Relaxed surfaces of PtGaZr6 (P4/mmm)

Miller indices refer to the conventional cell with roughly a = 4.3 Å, c = 8.7 Å. A slab's termination, or an adsorbate's site, needn't be the most stable one. Unless it was free, the lattice is the bulk crystal's, which may come from another functional.

A (112) slab (4 Ga, 4 Pt and 24 Zr atoms), relaxed in r2SCAN with the first 16 atoms held:
32
Lattice="6.0613 0 0 0 10.7338 0 0 0 22.5192" pbc="T T F"
Ga 0 0.233 10.009
Zr 3.031 0.233 10.009
Zr 1.515 2.905 10.001
Zr 4.546 2.905 10.001
Zr 0 5.6 10.009
Pt 3.031 5.6 10.009
Zr 1.515 8.295 10.017
Zr 4.546 8.295 10.017
Zr 1.515 1.193 12.502
Zr 4.546 1.193 12.502
Pt 0 3.888 12.51
Zr 3.031 3.888 12.51
Zr 1.515 6.583 12.518
Zr 4.546 6.583 12.518
Zr 0 9.255 12.51
Ga 3.031 9.255 12.51
Zr 0 1.854 7.548
Zr 1.532 4.605 7.486
Zr 4.529 4.605 7.486
Ga 3.031 1.948 7.561
Zr 1.497 10.006 7.559
Zr 4.564 10.006 7.559
Zr 3.031 7.144 7.653
Pt 0 7.193 7.787
Pt 3.031 2.295 14.732
Zr 0 2.344 14.866
Zr 1.499 4.883 15.033
Zr 4.563 4.883 15.033
Ga 0 7.54 14.958
Zr 3.031 7.634 14.972
Zr 1.534 10.216 14.961
Zr 4.528 10.216 14.961

A (112) slab with H added as an adsorbate (4 Ga, 1 H, 4 Pt and 24 Zr atoms), relaxed in r2SCAN with the first 16 atoms held:
33
Lattice="6.0613 0 0 0 10.7338 0 0 0 22.5192" pbc="T T F"
Zr 1.532 4.605 6.236
Zr 4.529 4.605 6.236
Zr 0 1.854 6.298
Ga 3.031 1.948 6.311
Zr 1.497 10.006 6.309
Zr 4.564 10.006 6.309
Zr 3.031 7.144 6.403
Pt 0 7.193 6.537
Ga 0 0.233 8.759
Zr 3.031 0.233 8.759
Zr 1.515 2.905 8.751
Zr 4.546 2.905 8.751
Zr 0 5.6 8.759
Pt 3.031 5.6 8.759
Zr 1.515 8.295 8.767
Zr 4.546 8.295 8.767
Zr 1.513 1.131 11.219
Zr 4.548 1.131 11.219
Pt 0 3.929 11.215
Zr 3.031 3.948 11.242
Zr 1.527 6.586 11.315
Zr 4.534 6.586 11.315
Zr 0 9.23 11.272
Ga 3.031 9.233 11.302
Pt 3.031 2.35 13.409
Zr 0 2.372 13.547
Ga 0 7.546 13.74
Zr 1.529 10.245 13.685
Zr 4.533 10.245 13.685
Zr 1.486 4.898 13.813
Zr 4.575 4.898 13.813
Zr 3.031 7.635 13.787
H 0 0.556 14.765

A (112) slab with H added as an adsorbate (4 Ga, 1 H, 4 Pt and 24 Zr atoms), relaxed in r2SCAN with the first 16 atoms held:
33
Lattice="6.0613 0 0 0 10.7338 0 0 0 22.5192" pbc="T T F"
Zr 1.532 4.605 6.236
Zr 4.529 4.605 6.236
Zr 0 1.854 6.298
Ga 3.031 1.948 6.311
Zr 1.497 10.006 6.309
Zr 4.564 10.006 6.309
Zr 3.031 7.144 6.403
Pt 0 7.193 6.537
Ga 0 0.233 8.759
Zr 3.031 0.233 8.759
Zr 1.515 2.905 8.751
Zr 4.546 2.905 8.751
Zr 0 5.6 8.759
Pt 3.031 5.6 8.759
Zr 1.515 8.295 8.767
Zr 4.546 8.295 8.767
Zr 1.505 1.13 11.204
Zr 4.556 1.13 11.204
Pt 0 3.92 11.225
Zr 3.031 3.937 11.239
Zr 1.525 6.575 11.308
Zr 4.536 6.575 11.308
Zr 0 9.243 11.283
Ga 3.031 9.236 11.306
Pt 3.031 2.281 13.425
Zr 0 2.362 13.544
Ga 0 7.533 13.733
Zr 1.538 10.257 13.747
Zr 4.523 10.257 13.747
Zr 1.513 4.862 13.806
Zr 4.549 4.862 13.806
Zr 3.031 7.612 13.787
H 3.03 9.36 14.952

A (112) slab with OH added as an adsorbate (4 Ga, 1 H, 1 O, 4 Pt and 24 Zr atoms), relaxed in r2SCAN with the first 16 atoms held:
34
Lattice="6.0613 0 0 0 10.7338 0 0 0 22.5192" pbc="T T F"
Zr 1.532 4.605 6.236
Zr 4.529 4.605 6.236
Zr 0 1.854 6.298
Ga 3.031 1.948 6.311
Zr 1.497 10.006 6.309
Zr 4.564 10.006 6.309
Zr 3.031 7.144 6.403
Pt 0 7.193 6.537
Ga 0 0.233 8.759
Zr 3.031 0.233 8.759
Zr 1.515 2.905 8.751
Zr 4.546 2.905 8.751
Zr 0 5.6 8.759
Pt 3.031 5.6 8.759
Zr 1.515 8.295 8.767
Zr 4.546 8.295 8.767
Zr 1.514 1.123 11.233
Zr 4.549 1.125 11.232
Pt 0 3.919 11.208
Zr 3.03 3.953 11.231
Zr 1.527 6.585 11.313
Zr 4.534 6.584 11.312
Ga 3.03 9.229 11.308
Zr 6.061 9.228 11.272
Pt 3.032 2.385 13.401
Zr 0.003 2.367 13.555
Ga 0.001 7.519 13.733
Zr 1.544 10.209 13.684
Zr 4.515 10.213 13.683
Zr 1.486 4.899 13.81
Zr 4.578 4.897 13.809
Zr 3.031 7.609 13.801
O 0 0.556 14.94
H 0 0.652 15.899

A (112) slab with OH added as an adsorbate (4 Ga, 1 H, 1 O, 4 Pt and 24 Zr atoms), relaxed in r2SCAN with the first 16 atoms held:
34
Lattice="6.0613 0 0 0 10.7338 0 0 0 22.5192" pbc="T T F"
Zr 1.532 4.605 6.236
Zr 4.529 4.605 6.236
Zr 0 1.854 6.298
Ga 3.031 1.948 6.311
Zr 1.497 10.006 6.309
Zr 4.564 10.006 6.309
Zr 3.031 7.144 6.403
Pt 0 7.193 6.537
Ga 0 0.233 8.759
Zr 3.031 0.233 8.759
Zr 1.515 2.905 8.751
Zr 4.546 2.905 8.751
Zr 0 5.6 8.759
Pt 3.031 5.6 8.759
Zr 1.515 8.295 8.767
Zr 4.546 8.295 8.767
Zr 1.588 1.047 11.186
Zr 4.493 6.494 11.248
Zr 4.697 1.24 11.291
Pt 0.008 3.846 11.275
Zr 2.832 3.863 11.274
Zr 1.496 6.552 11.262
Ga 3.036 9.198 11.342
Zr 6.027 9.223 11.268
Pt 3.192 2.122 13.505
Zr 4.629 4.587 13.629
Zr 0.419 2.202 13.74
Ga 6.037 7.421 13.692
Zr 1.42 10.089 13.745
Zr 3.011 7.47 13.794
Zr 1.495 4.955 13.922
Zr 4.395 10.338 13.856
O 3.002 9.23 15.186
H 2.907 9.22 16.143

A (112) slab (4 Ga, 4 Pt and 24 Zr atoms), relaxed in r2SCAN with the first 16 atoms held:
32
Lattice="6.0613 0 0 0 10.7338 0 0 0 22.5192" pbc="T T F"
Zr 1.532 4.605 6.236
Zr 4.529 4.605 6.236
Zr 0 1.854 6.298
Ga 3.031 1.948 6.311
Zr 1.497 10.006 6.309
Zr 4.564 10.006 6.309
Zr 3.031 7.144 6.403
Pt 0 7.193 6.537
Ga 0 0.233 8.759
Zr 3.031 0.233 8.759
Zr 1.515 2.905 8.751
Zr 4.546 2.905 8.751
Zr 0 5.6 8.759
Pt 3.031 5.6 8.759
Zr 1.515 8.295 8.767
Zr 4.546 8.295 8.767
Zr 1.51 1.126 11.209
Zr 4.555 1.131 11.209
Pt 0 3.925 11.22
Zr 3.025 3.937 11.241
Zr 1.528 6.591 11.308
Zr 4.528 6.59 11.306
Zr -0.001 9.239 11.28
Ga 3.031 9.237 11.292
Pt 3.035 2.302 13.405
Zr 0.01 2.365 13.518
Ga 6.061 7.543 13.739
Zr 1.529 10.219 13.714
Zr 4.53 10.227 13.712
Zr 1.508 4.894 13.803
Zr 4.559 4.887 13.795
Zr 3.031 7.647 13.776
